Relaxed point defects in NaSiGe2P3 (Pmc21)

Each is one defect in a periodic cell, named by the atoms that it adds and removes. Nearby atoms may have rearranged, and its site needn't be the most stable one. Unless it was free, the lattice is the bulk crystal's, which may come from another functional.

P in place of one Na atom (Ge16Na7P25Si8, charge +2), relaxed in r2SCAN:
56
Lattice="7.1891 8.4182 0 7.1891 -8.4182 0 7.1891 0 -10.2482" pbc="T T T"
Si 10.74 -1.569 -10.244
Si 14.408 6.849 -10.245
Si 14.362 -1.432 -10.14
Si 17.975 -1.428 -10.141
P 8.98 1.987 -9.925
Na 12.691 -5.163 -9.265
P 7.367 0.495 -9.252
P 10.592 0.494 -9.25
P 14.386 0.672 -9.287
P 17.949 0.675 -9.287
Na 16.161 3.138 -9.276
Na 12.447 3.247 -9.26
P 10.768 -3.022 -8.572
P 14.376 5.398 -8.571
P 14.354 -2.959 -8.533
P 10.796 5.464 -8.533
Ge 12.535 -8.192 -7.828
Ge 16.168 0.081 -7.798
Ge 12.613 0.22 -7.826
Ge 8.978 -0.084 -7.576
Ge 12.547 -2.254 -7.158
Ge 12.599 6.171 -7.156
Ge 16.169 -2.362 -7.117
Ge 8.978 -2.569 -7.05
P 12.585 -6.383 -6.31
P 8.98 1.924 -6.333
P 12.563 2.033 -6.311
P 16.17 1.955 -6.343
Si 10.77 -6.895 -5.02
Si 7.192 1.544 -4.988
Si 10.767 1.543 -4.988
Si 14.38 1.523 -5.02
Na 8.973 5.176 -4.317
Na 12.542 -3.088 -4.173
P 3.657 -0.588 -4.218
P 14.304 -0.587 -4.217
Na 12.61 5.331 -4.18
P 7.206 -0.519 -4.092
P 10.756 -0.519 -4.09
Na 8.981 -3.094 -3.999
P 7.156 3.105 -3.384
P 10.802 3.106 -3.386
P 7.191 -5.404 -3.293
P 10.769 -5.404 -3.293
Ge 8.981 8.131 -2.851
Ge 5.388 -0.019 -2.675
Ge 12.574 -0.017 -2.675
Ge 8.98 0.064 -2.623
Ge 8.981 -6.389 -2.131
Ge 5.423 2.388 -1.897
Ge 12.536 2.391 -1.898
Ge 8.981 2.516 -1.938
P 8.98 6.362 -1.329
P 5.398 -1.887 -1.245
P 12.561 -1.885 -1.246
P 8.98 -1.828 -1.209

P in place of one Na atom (Ge16Na7P25Si8, charge -2), loosely relaxed in r2SCAN:
56
Lattice="7.1891 8.4182 0 7.1891 -8.4182 0 7.1891 0 -10.2482" pbc="T T T"
Si 14.413 -1.751 -10.093
Si 17.923 -1.756 -10.091
Si 10.802 -1.596 -10.124
Si 14.346 6.82 -10.125
Na 13.179 -5.373 -9.421
Na 12.03 3.042 -9.39
Na 16.18 2.997 -9.373
P 14.397 0.377 -9.281
P 17.939 0.373 -9.283
P 7.183 0.451 -9.24
P 10.777 0.455 -9.242
P 10.792 -3.17 -8.544
P 14.353 5.245 -8.546
P 14.311 -3.124 -8.331
P 10.832 5.287 -8.333
Ge 12.581 -0.064 -7.799
Ge 16.169 -0.094 -7.785
Ge 19.754 -0.064 -7.8
Ge 8.982 -0.032 -7.788
Ge 8.977 -2.503 -7.127
Ge 16.167 -2.496 -6.987
Ge 12.492 -2.45 -7.006
Ge 12.65 5.967 -7.008
P 12.574 -6.544 -6.432
P 16.167 1.846 -6.411
P 8.978 1.877 -6.392
P 12.57 1.872 -6.428
Si 10.797 -6.889 -5.093
Si 14.348 1.527 -5.092
Si 7.189 1.518 -5.049
Si 10.765 1.516 -5.047
Na 5.405 -2.935 -4.104
Na 8.975 -2.879 -4.109
Na 12.554 -2.93 -4.1
Na 8.982 5.416 -4.06
P 3.589 -0.445 -4.002
P 7.226 -0.439 -3.986
P 10.725 -0.441 -3.984
P 14.366 -0.447 -4.002
P 7.132 -5.252 -3.566
P 10.82 -5.25 -3.567
P 7.152 3.191 -3.558
P 10.803 3.189 -3.557
Ge 8.978 -8.345 -2.564
Ge 5.427 0.08 -2.571
Ge 12.525 0.076 -2.57
Ge 8.975 0.069 -2.394
Ge 8.976 -5.836 -2.221
Ge 8.976 2.602 -2.13
Ge 5.411 2.604 -2.036
Ge 12.541 2.598 -2.036
P 5.403 -1.902 -1.236
P 12.554 -1.906 -1.235
P 8.98 6.549 -1.223
P 8.978 -2.672 -1.027
P 8.986 -4.773 -0.217

P in place of one Na atom (Ge16Na7P25Si8, charge +1, atomic moments summing to 0.5 μB), relaxed in r2SCAN:
56
Lattice="7.1891 8.4182 0 7.1891 -8.4182 0 7.1891 0 -10.2482" pbc="T T T"
Si 10.752 -1.511 -10.218
Si 14.396 6.908 -10.218
Si 14.368 -1.451 -10.137
Si 17.971 -1.451 -10.137
P 8.982 1.99 -9.999
P 7.303 0.573 -9.282
P 10.655 0.57 -9.279
Na 16.167 3.146 -9.26
Na 12.706 -5.227 -9.229
P 14.387 0.63 -9.244
P 17.954 0.631 -9.244
Na 12.444 3.191 -9.224
P 10.77 -2.998 -8.569
P 14.376 5.422 -8.566
P 14.358 -2.999 -8.548
P 10.789 5.42 -8.547
Ge 16.171 0.032 -7.779
Ge 12.622 0.129 -7.792
Ge 19.719 0.129 -7.792
Ge 8.977 -0.004 -7.664
Ge 8.979 -2.474 -7.071
Ge 16.168 -2.423 -7.124
Ge 12.573 -2.328 -7.124
Ge 12.571 6.091 -7.122
P 12.581 -6.431 -6.327
P 8.979 1.946 -6.331
P 16.169 1.927 -6.349
P 12.566 1.987 -6.327
Si 10.778 -6.899 -5.028
Si 7.19 1.544 -4.996
Si 10.768 1.543 -4.998
Si 14.37 1.52 -5.029
Na 8.978 5.202 -4.291
Na 12.549 -3.088 -4.174
P 3.652 -0.579 -4.201
P 14.304 -0.579 -4.201
Na 12.597 5.336 -4.172
P 7.2 -0.511 -4.084
P 10.758 -0.512 -4.085
Na 8.981 -3.079 -4.05
P 7.159 3.106 -3.39
P 10.798 3.106 -3.393
P 7.18 -5.384 -3.336
P 10.778 -5.385 -3.336
Ge 8.979 8.181 -2.835
Ge 5.386 -0.004 -2.664
Ge 12.571 -0.003 -2.664
Ge 8.979 0.06 -2.621
Ge 8.979 -6.318 -2.161
Ge 5.412 2.415 -1.904
Ge 12.544 2.417 -1.906
Ge 8.98 2.514 -1.941
P 8.979 6.422 -1.299
P 5.395 -1.875 -1.241
P 12.564 -1.875 -1.242
P 8.981 -1.837 -1.219

P in place of one Na atom (Ge16Na7P25Si8, charge -1, atomic moments summing to 0.5 μB), loosely relaxed in r2SCAN:
56
Lattice="7.1891 8.4182 0 7.1891 -8.4182 0 7.1891 0 -10.2482" pbc="T T T"
Si 14.378 -1.685 -10.069
Si 17.956 -1.688 -10.069
Si 10.798 -1.577 -10.131
Si 14.348 6.837 -10.133
Na 13.098 -5.35 -9.4
Na 12.086 3.07 -9.391
P 14.392 0.429 -9.264
P 17.943 0.426 -9.264
P 7.181 0.475 -9.259
P 10.776 0.481 -9.26
Na 16.181 3.021 -9.27
P 10.797 -3.134 -8.54
P 14.349 5.282 -8.54
P 14.316 -3.104 -8.354
P 10.829 5.308 -8.357
Ge 12.569 -0.053 -7.81
Ge 16.167 -0.083 -7.779
Ge 19.765 -0.054 -7.809
Ge 8.979 -0.026 -7.822
Ge 8.978 -2.478 -7.125
Ge 16.169 -2.488 -6.998
Ge 12.505 -2.436 -6.998
Ge 12.638 5.981 -6.999
P 12.585 -6.565 -6.401
P 16.169 1.843 -6.393
P 8.979 1.856 -6.392
P 12.562 1.854 -6.402
Si 10.795 -6.904 -5.073
Si 14.352 1.514 -5.075
Si 7.198 1.482 -5.046
Si 10.759 1.484 -5.047
Na 8.982 -2.974 -4.218
Na 12.61 -2.986 -4.095
Na 8.976 5.391 -4.074
Na 12.544 5.433 -4.096
P 3.576 -0.464 -3.992
P 7.189 -0.519 -4.033
P 10.769 -0.519 -4.036
P 14.38 -0.462 -3.99
P 7.113 -5.258 -3.564
P 10.841 -5.258 -3.561
P 7.187 3.106 -3.497
P 10.768 3.108 -3.497
Ge 5.415 0.047 -2.57
Ge 12.539 0.048 -2.568
Ge 8.98 -8.337 -2.542
Ge 8.981 -0.019 -2.534
Ge 8.976 -5.805 -2.243
Ge 8.977 2.528 -2.023
Ge 5.408 2.551 -2.013
Ge 12.547 2.552 -2.013
P 5.401 -1.918 -1.228
P 12.554 -1.919 -1.228
P 8.98 6.544 -1.226
P 8.978 -2.385 -1.078
P 8.978 -4.598 -0.326

P in place of one Na atom (Ge16Na7P25Si8, charge -3, atomic moments summing to 0.5 μB), loosely relaxed in r2SCAN:
56
Lattice="7.1891 8.4182 0 7.1891 -8.4182 0 7.1891 0 -10.2482" pbc="T T T"
Si 10.769 -1.692 -10.115
Si 14.412 -1.741 -10.097
Si 17.923 -1.742 -10.099
Si 14.378 6.727 -10.117
Na 13.216 -5.404 -9.412
Na 11.953 3.016 -9.406
Na 16.169 3.046 -9.401
P 7.2 0.392 -9.266
P 10.76 0.393 -9.27
P 14.392 0.383 -9.278
P 17.946 0.383 -9.281
P 10.819 -3.206 -8.483
P 14.326 5.213 -8.485
P 14.317 -3.116 -8.334
P 10.829 5.301 -8.337
Ge 8.981 -0.055 -7.791
Ge 12.569 -0.07 -7.806
Ge 16.17 -0.076 -7.784
Ge 19.765 -0.07 -7.805
Ge 8.977 -2.519 -7.102
Ge 16.169 -2.48 -6.993
Ge 12.521 -2.443 -6.978
Ge 12.623 5.975 -6.98
P 12.59 -6.545 -6.441
P 8.979 1.858 -6.395
P 12.557 1.874 -6.442
P 16.169 1.862 -6.409
Si 10.802 -6.874 -5.089
Si 14.346 1.544 -5.09
Si 7.189 1.518 -5.047
Si 10.769 1.52 -5.048
Na 5.356 -2.886 -4.096
Na 8.982 -2.853 -4.099
Na 12.602 -2.885 -4.09
Na 8.976 5.46 -4.059
P 3.557 -0.407 -3.974
P 7.218 -0.436 -3.979
P 10.739 -0.435 -3.982
P 14.401 -0.407 -3.974
P 7.092 -5.172 -3.639
P 10.866 -5.172 -3.637
P 7.166 3.196 -3.556
P 10.791 3.197 -3.557
Ge 5.407 0.089 -2.568
Ge 12.548 0.091 -2.572
Ge 1.79 0.078 -2.423
Ge 8.98 0.066 -2.401
Ge 8.978 -5.779 -2.334
Ge 5.396 2.632 -2.059
Ge 8.98 2.584 -2.131
Ge 12.562 2.634 -2.061
P 5.398 -1.902 -1.229
P 12.559 -1.899 -1.23
P 8.98 6.248 -1.147
P 8.979 -2.657 -1.034
P 8.979 -4.75 -0.302

P in place of one Ge atom (Ge15Na8P25Si8, charge -1), loosely relaxed in r2SCAN:
56
Lattice="7.1891 8.4182 0 7.1891 -8.4182 0 7.1891 0 -10.2482" pbc="T T T"
Si 10.781 -1.522 -10.17
Si 14.392 -1.507 -10.185
Si 17.958 -1.506 -10.181
Si 14.378 6.896 -10.17
Na 12.496 -5.478 -9.208
P 7.158 0.498 -9.191
P 10.812 0.496 -9.186
Na 8.99 2.941 -9.235
Na 12.664 2.938 -9.218
Na 16.177 2.956 -9.193
P 14.459 0.427 -9.079
P 17.891 0.429 -9.077
P 14.375 -3.203 -8.715
P 10.784 5.213 -8.715
P 10.797 -3.107 -8.585
P 14.366 5.307 -8.588
Ge 8.983 -0.045 -7.775
Ge 12.612 -0.09 -7.728
Ge 12.551 8.334 -7.727
P 16.175 -2.649 -7.566
Ge 16.174 -0.142 -7.434
Ge 12.634 -2.577 -7.114
Ge 8.985 -2.498 -7.11
Ge 12.528 5.844 -7.122
P 12.558 -6.564 -6.358
P 12.6 1.849 -6.356
P 8.984 1.858 -6.361
P 16.176 2.47 -6.151
Si 10.721 -6.718 -4.988
Si 7.17 1.537 -5.036
Si 10.797 1.539 -5.035
Si 14.44 1.704 -4.988
Na 8.995 5.359 -4.638
Na 8.993 -3.209 -4.231
Na 12.599 -3.01 -4.082
P 7.181 -0.497 -4.09
P 10.789 -0.495 -4.091
P 3.557 -0.407 -4.12
P 14.409 -0.405 -4.123
Na 12.568 5.403 -4.087
P 7.193 3.137 -3.466
P 10.78 3.136 -3.462
P 7.124 -5.247 -3.305
P 10.849 -5.248 -3.306
Ge 5.38 0.084 -2.659
Ge 8.985 0.064 -2.655
Ge 12.588 0.087 -2.659
Ge 8.982 -8.344 -2.629
Ge 8.985 2.551 -2.001
Ge 8.987 -5.883 -1.923
Ge 5.477 2.504 -1.915
Ge 12.496 2.506 -1.91
P 8.987 -1.86 -1.286
P 5.378 -1.839 -1.273
P 12.591 -1.836 -1.273
P 8.985 6.549 -1.266

P in place of one Si atom (Ge16Na8P25Si7, charge -3), loosely relaxed in r2SCAN:
56
Lattice="7.1891 8.4182 0 7.1891 -8.4182 0 7.1891 0 -10.2482" pbc="T T T"
Si 10.779 -1.497 -10.179
Si 17.974 -1.497 -10.193
Si 14.382 6.926 -10.202
Na 12.594 3.049 -9.25
Na 12.636 -5.332 -9.247
Na 16.117 -5.332 -9.248
P 7.192 0.507 -9.162
P 10.791 0.497 -9.164
P 17.964 0.496 -9.174
Na 16.154 3.051 -9.249
P 14.371 0.631 -9.021
P 14.373 -3.112 -8.707
P 10.774 -3.101 -8.603
P 10.786 5.318 -8.615
P 14.376 5.355 -8.596
Ge 8.993 -0.075 -7.769
Ge 19.76 -0.074 -7.777
Ge 12.543 -0.182 -7.73
Ge 16.212 -0.184 -7.742
Ge 12.661 -2.698 -7.168
Ge 16.095 -2.694 -7.175
Ge 8.994 -2.524 -7.116
Ge 12.562 5.894 -7.125
P 12.571 -6.577 -6.377
P 8.994 1.843 -6.375
P 12.588 1.826 -6.405
P 16.169 1.819 -6.411
Si 10.761 -6.901 -5.056
Si 10.805 1.523 -5.054
Si 14.379 1.526 -5.061
Si 7.187 1.529 -5.043
Na 12.576 -3.027 -4.183
Na 8.992 5.388 -4.197
Na 8.983 -2.992 -4.093
P 3.573 -0.508 -4.113
P 7.187 -0.498 -4.096
P 10.804 -0.504 -4.113
P 14.377 -0.5 -4.066
Na 12.587 5.423 -4.105
P 7.189 -5.311 -3.46
P 10.762 -5.289 -3.489
P 7.184 3.118 -3.458
P 10.802 3.128 -3.48
Ge 5.373 0.048 -2.63
Ge 9.006 0.05 -2.64
Ge 12.573 0.025 -2.636
Ge 16.185 0.022 -2.638
Ge 8.995 -5.918 -2.004
Ge 5.368 2.493 -2.01
Ge 9 2.492 -2.011
Ge 12.575 2.502 -1.997
P 12.582 -1.868 -1.23
P 8.991 6.549 -1.23
P 5.423 -1.782 -1.127
P 8.949 -1.769 -1.136
P 7.173 -0.537 -0.591

P in place of one Si atom (Ge16Na8P25Si7, charge -2, atomic moments summing to 0.4 μB), loosely relaxed in r2SCAN:
56
Lattice="7.1891 8.4182 0 7.1891 -8.4182 0 7.1891 0 -10.2482" pbc="T T T"
Si 10.8 -1.499 -10.165
Si 17.952 -1.499 -10.17
Si 14.379 6.905 -10.205
Na 12.632 -5.333 -9.254
Na 16.12 -5.332 -9.258
Na 12.593 3.053 -9.252
Na 16.16 3.052 -9.253
P 7.188 0.503 -9.2
P 10.8 0.502 -9.164
P 17.953 0.503 -9.169
P 14.375 0.626 -9.009
P 14.376 -3.109 -8.694
P 10.777 -3.106 -8.598
P 10.783 5.313 -8.603
P 14.376 5.347 -8.595
Ge 8.988 -0.061 -7.77
Ge 19.763 -0.06 -7.772
Ge 12.559 -0.17 -7.693
Ge 16.195 -0.171 -7.699
Ge 12.665 -2.702 -7.156
Ge 16.088 -2.701 -7.157
Ge 8.993 -2.518 -7.116
Ge 12.567 5.901 -7.121
P 12.571 -6.561 -6.376
P 16.163 1.848 -6.393
P 8.994 1.858 -6.376
P 12.591 1.851 -6.391
Si 10.761 -6.888 -5.048
Si 7.188 1.533 -5.042
Si 10.804 1.532 -5.047
Si 14.377 1.529 -5.041
Na 12.581 -3.044 -4.187
Na 8.99 5.373 -4.19
Na 8.977 -3.017 -4.115
P 3.558 -0.511 -4.133
P 7.188 -0.507 -4.12
P 10.817 -0.51 -4.134
P 14.376 -0.508 -4.067
Na 12.594 5.402 -4.119
P 10.771 -5.294 -3.47
P 7.186 3.113 -3.454
P 10.795 3.126 -3.469
P 7.187 -5.314 -3.444
Ge 5.363 0.038 -2.676
Ge 9.014 0.041 -2.678
Ge 12.571 0.027 -2.642
Ge 16.182 0.024 -2.642
Ge 8.998 -5.925 -1.996
Ge 5.378 2.475 -2.01
Ge 8.996 2.477 -2.013
Ge 12.567 2.496 -1.991
P 12.556 -1.871 -1.241
P 5.463 -1.768 -1.151
P 8.911 -1.766 -1.155
P 9.01 6.544 -1.24
P 7.185 -0.5 -0.606

P in place of one Ge atom (Ge31Na16P49Si16, charge +1), relaxed in r2SCAN:
112
Lattice="14.3781 0 0 7.1891 -8.4182 -10.2482 7.1891 8.4182 -10.2482" pbc="T T T"
P 14.369 0.512 -19.461
P 17.964 0.514 -19.46
P 21.56 0.512 -19.464
P 25.152 0.512 -19.464
Ge 16.167 -0.038 -18.012
Ge 19.764 -0.041 -18.016
Ge 23.357 -0.038 -18.016
Ge 26.948 -0.04 -18.016
Ge 12.576 -2.495 -17.35
Ge 23.359 -2.495 -17.352
Ge 16.169 -2.495 -17.349
Ge 19.765 -2.496 -17.349
P 12.595 1.884 -16.636
P 16.181 1.882 -16.622
P 19.769 1.884 -16.636
P 23.372 1.888 -16.639
Si 10.792 1.541 -15.302
Si 14.382 1.532 -15.284
Si 17.978 1.533 -15.285
Si 21.57 1.542 -15.302
Na 12.58 -3.058 -14.407
Na 16.173 -3.057 -14.39
Na 19.765 -3.058 -14.405
Na 23.36 -3.055 -14.412
P 10.797 -0.502 -14.358
P 21.574 -0.501 -14.357
P 14.39 -0.507 -14.331
P 17.979 -0.506 -14.332
P 10.788 -5.307 -13.697
P 14.388 -5.317 -13.696
P 17.973 -5.317 -13.696
P 21.573 -5.307 -13.695
P 10.79 3.113 -13.709
P 14.389 3.12 -13.708
P 17.973 3.12 -13.708
P 21.572 3.114 -13.71
Ge 12.584 0.052 -12.901
Ge 16.184 0.054 -12.88
Ge 19.784 0.055 -12.902
Ge 23.375 0.066 -12.928
Ge 8.995 -5.911 -12.23
Ge 12.588 -5.911 -12.23
Ge 16.184 -5.92 -12.222
Ge 19.78 -5.913 -12.229
Ge 8.995 2.514 -12.246
Ge 12.59 2.517 -12.24
Ge 16.185 2.523 -12.236
Ge 19.778 2.519 -12.242
P 8.981 -1.852 -11.537
P 12.576 -1.876 -11.508
P 16.169 -1.872 -11.491
P 19.765 -1.874 -11.509
P 8.98 6.541 -11.506
P 12.577 6.538 -11.502
P 16.169 6.519 -11.522
P 19.762 6.539 -11.502
Si 7.192 -1.484 -10.206
Si 10.773 -1.486 -10.205
Si 14.368 -1.523 -10.153
Si 17.974 -1.523 -10.155
Si 7.185 6.893 -10.164
Si 10.78 6.894 -10.165
Si 14.384 6.893 -10.169
Si 17.959 6.893 -10.169
Na 8.98 -5.4 -9.27
Na 12.59 -5.381 -9.256
Na 16.172 -5.357 -9.259
Na 19.754 -5.384 -9.255
Na 8.985 3.126 -9.293
Na 12.592 3.105 -9.275
Na 16.17 3.086 -9.276
Na 19.752 3.102 -9.276
P 7.165 0.534 -9.225
P 10.792 0.535 -9.228
P 14.371 0.52 -9.212
P 17.963 0.518 -9.214
P 14.331 -3.094 -8.557
P 18.009 -3.095 -8.56
P 7.187 5.324 -8.569
P 10.781 5.327 -8.569
P 14.376 5.327 -8.571
P 17.971 5.326 -8.572
P 7.252 -3.02 -8.549
P 10.708 -3.02 -8.546
Ge 8.98 0.04 -7.835
Ge 12.582 -0.011 -7.755
Ge 16.167 -0.038 -7.761
Ge 19.75 -0.013 -7.755
P 8.978 -2.338 -7.348
Ge 5.405 -2.457 -7.061
Ge 12.549 -2.454 -7.06
Ge 16.167 -2.506 -7.099
P 5.398 1.901 -6.374
P 8.992 1.855 -6.36
P 12.588 1.903 -6.374
P 16.182 1.887 -6.384
Si 3.595 1.537 -5.035
Si 7.179 1.518 -5.025
Si 10.803 1.518 -5.026
Si 14.387 1.538 -5.035
Na 8.991 -3.053 -4.335
Na 5.379 -3.054 -4.082
Na 12.597 -3.054 -4.084
Na 16.175 -3.057 -4.124
P 3.604 -0.504 -4.088
P 7.197 -0.519 -4.083
P 10.792 -0.519 -4.085
P 14.386 -0.503 -4.089
Ge 5.399 0.04 -2.635
Ge 8.994 0.035 -2.636
Ge 12.59 0.04 -2.637
Ge 16.184 0.045 -2.64

One interstitial Na atom (Ge32Na17P48Si16, charge +1), relaxed in r2SCAN:
113
Lattice="14.3781 0 0 7.1891 -8.4182 -10.2482 7.1891 8.4182 -10.2482" pbc="T T T"
P 14.37 0.511 -19.48
P 17.963 0.516 -19.46
P 25.155 0.516 -19.461
P 21.559 0.521 -19.444
Ge 16.161 -0.079 -18.045
Ge 26.957 -0.08 -18.046
Ge 19.757 -0.047 -18.008
Ge 23.362 -0.047 -18.008
Ge 12.578 -2.523 -17.358
Ge 16.167 -2.523 -17.358
Ge 19.761 -2.507 -17.347
Ge 23.361 -2.507 -17.348
P 12.603 1.777 -16.594
P 16.165 1.78 -16.595
P 19.772 1.874 -16.623
P 23.374 1.874 -16.624
Si 10.776 1.511 -15.27
Si 17.988 1.513 -15.271
Si 21.571 1.533 -15.281
Si 14.383 1.372 -15.235
Na 12.575 -3.079 -14.394
Na 16.189 -3.081 -14.391
Na 19.773 -3.059 -14.395
Na 23.357 -3.06 -14.396
P 14.386 -0.609 -14.253
P 10.788 -0.522 -14.322
P 17.983 -0.521 -14.322
P 21.575 -0.507 -14.332
P 10.786 -5.297 -13.693
P 14.383 -5.295 -13.686
P 17.98 -5.298 -13.692
P 21.57 -5.305 -13.704
P 14.38 3.041 -13.72
P 10.785 3.096 -13.696
P 17.981 3.097 -13.696
P 21.573 3.107 -13.693
Ge 12.572 0.023 -12.856
Ge 16.199 0.022 -12.855
Ge 19.78 0.047 -12.884
Ge 23.37 0.046 -12.884
Ge 8.988 -5.901 -12.238
Ge 12.586 -5.888 -12.221
Ge 16.187 -5.89 -12.221
Ge 19.782 -5.904 -12.235
Ge 8.99 2.506 -12.223
Ge 12.58 2.499 -12.224
Ge 16.19 2.499 -12.226
Ge 19.783 2.507 -12.222
P 8.983 -1.871 -11.5
P 12.568 -1.895 -11.48
P 16.176 -1.896 -11.48
P 19.761 -1.87 -11.501
P 8.982 6.546 -11.513
P 19.763 6.545 -11.513
P 12.576 6.571 -11.486
P 16.168 6.57 -11.487
Si 7.185 -1.486 -10.187
Si 7.185 6.884 -10.175
Si 10.772 6.894 -10.16
Si 17.976 6.894 -10.161
Si 10.777 -1.52 -10.148
Si 14.374 -1.532 -10.145
Si 17.971 -1.519 -10.149
Si 14.374 6.903 -10.145
Na 16.165 -5.357 -9.25
Na 9.014 -5.349 -9.32
Na 19.732 -5.348 -9.317
Na 8.984 3.089 -9.281
Na 12.585 3.067 -9.257
Na 16.164 3.072 -9.261
Na 19.762 3.091 -9.28
Na 12.592 -5.358 -9.245
P 7.181 0.548 -9.226
P 10.783 0.527 -9.216
P 14.37 0.513 -9.21
P 17.956 0.528 -9.217
P 14.375 -3.102 -8.554
P 17.97 -3.084 -8.55
P 7.186 -3.033 -8.584
P 7.186 5.311 -8.585
P 10.784 5.316 -8.576
P 14.375 5.321 -8.566
P 17.967 5.317 -8.577
P 10.779 -3.085 -8.55
Ge 8.979 0.024 -7.778
Ge 12.575 -0.032 -7.758
Ge 16.166 -0.032 -7.759
Ge 19.76 0.024 -7.778
Ge 12.582 -2.488 -7.084
Ge 16.161 -2.487 -7.084
Ge 5.357 -2.4 -7.112
Ge 9.009 -2.4 -7.112
P 5.401 1.914 -6.371
P 8.988 1.913 -6.371
P 12.585 1.89 -6.381
P 16.182 1.891 -6.381
Na 7.183 -4.413 -6.187
Si 7.193 1.546 -5.024
Si 14.382 1.538 -5.042
Si 3.597 1.553 -5.036
Si 10.788 1.551 -5.036
Na 12.614 -3.052 -4.128
Na 16.153 -3.053 -4.131
P 3.601 -0.479 -4.079
P 7.196 -0.495 -4.078
P 10.792 -0.481 -4.079
P 14.386 -0.499 -4.089
Na 5.267 -2.963 -3.98
Na 9.118 -2.963 -3.981
Ge 5.4 0.072 -2.627
Ge 8.992 0.071 -2.627
Ge 12.595 0.055 -2.637
Ge 16.176 0.056 -2.636

One Na vacancy (Ge32Na15P48Si16, charge -1), relaxed in r2SCAN:
111
Lattice="14.3781 0 0 7.1891 -8.4182 -10.2482 7.1891 8.4182 -10.2482" pbc="T T T"
P 14.362 0.518 -19.509
P 17.971 0.519 -19.51
P 21.559 0.509 -19.469
P 25.154 0.509 -19.468
Ge 16.168 0.025 -18.071
Ge 19.745 -0.043 -18.042
Ge 23.356 -0.044 -18.025
Ge 26.967 -0.045 -18.041
Ge 12.577 -2.499 -17.356
Ge 19.765 -2.497 -17.356
Ge 23.361 -2.503 -17.355
Ge 16.171 -2.436 -17.358
P 12.596 1.866 -16.638
P 16.184 1.912 -16.644
P 19.771 1.867 -16.638
P 23.373 1.874 -16.637
Si 10.794 1.526 -15.295
Si 14.4 1.525 -15.298
Si 17.962 1.524 -15.299
Si 21.568 1.526 -15.295
Na 12.568 -3.062 -14.397
Na 16.17 -3.051 -14.412
Na 19.776 -3.061 -14.396
Na 23.362 -3.062 -14.385
P 10.789 -0.505 -14.329
P 14.385 -0.508 -14.33
P 17.981 -0.509 -14.331
P 21.577 -0.505 -14.329
P 10.773 -5.31 -13.689
P 14.382 -5.303 -13.707
P 17.972 -5.303 -13.707
P 21.578 -5.309 -13.691
P 10.787 3.109 -13.711
P 14.38 3.105 -13.707
P 17.973 3.104 -13.707
P 21.567 3.109 -13.711
Ge 16.184 0.048 -12.886
Ge 12.589 0.052 -12.884
Ge 19.777 0.052 -12.884
Ge 23.372 0.055 -12.878
Ge 12.588 -5.898 -12.236
Ge 16.18 -5.9 -12.239
Ge 19.773 -5.899 -12.236
Ge 8.991 2.52 -12.239
Ge 12.586 2.515 -12.238
Ge 16.181 2.513 -12.235
Ge 19.774 2.515 -12.238
Ge 8.989 -5.871 -12.135
P 8.978 -1.865 -11.504
P 12.572 -1.869 -11.506
P 16.168 -1.873 -11.506
P 19.763 -1.869 -11.505
P 8.978 6.532 -11.511
P 12.578 6.538 -11.515
P 16.168 6.543 -11.519
P 19.758 6.538 -11.516
Si 7.184 -1.526 -10.153
Si 10.779 -1.528 -10.153
Si 14.372 -1.533 -10.16
Si 17.969 -1.533 -10.16
Si 7.181 6.884 -10.165
Si 10.781 6.885 -10.166
Si 14.375 6.889 -10.172
Si 17.966 6.89 -10.172
Na 12.393 -5.366 -9.275
Na 16.174 -5.36 -9.27
Na 19.957 -5.363 -9.275
Na 8.988 3.06 -9.258
Na 12.576 3.058 -9.263
Na 16.177 3.056 -9.265
Na 19.778 3.058 -9.262
P 7.186 0.519 -9.21
P 10.77 0.518 -9.212
P 14.374 0.51 -9.212
P 17.961 0.509 -9.212
P 7.191 -3.111 -8.583
P 10.781 -3.112 -8.583
P 14.363 -3.114 -8.578
P 17.986 -3.114 -8.577
P 7.195 5.319 -8.565
P 10.777 5.319 -8.565
P 14.378 5.317 -8.577
P 17.971 5.317 -8.578
Ge 8.979 -0.062 -7.756
Ge 12.57 -0.036 -7.766
Ge 16.167 -0.045 -7.759
Ge 19.764 -0.036 -7.765
Ge 5.409 -2.494 -7.12
Ge 8.982 -2.547 -7.129
Ge 12.557 -2.493 -7.12
Ge 16.171 -2.516 -7.123
P 5.394 1.885 -6.379
P 8.995 1.878 -6.388
P 12.595 1.885 -6.38
P 16.184 1.882 -6.381
Si 3.596 1.537 -5.026
Si 7.195 1.538 -5.043
Si 10.789 1.538 -5.043
Si 14.387 1.537 -5.027
Na 8.982 -3.054 -4.169
Na 5.388 -3.049 -4.162
Na 12.577 -3.05 -4.163
Na 16.171 -3.043 -4.15
P 3.595 -0.5 -4.073
P 7.195 -0.5 -4.088
P 10.793 -0.5 -4.088
P 14.393 -0.501 -4.074
Ge 5.398 0.054 -2.636
Ge 8.995 0.055 -2.643
Ge 12.591 0.054 -2.636
Ge 16.183 0.075 -2.607
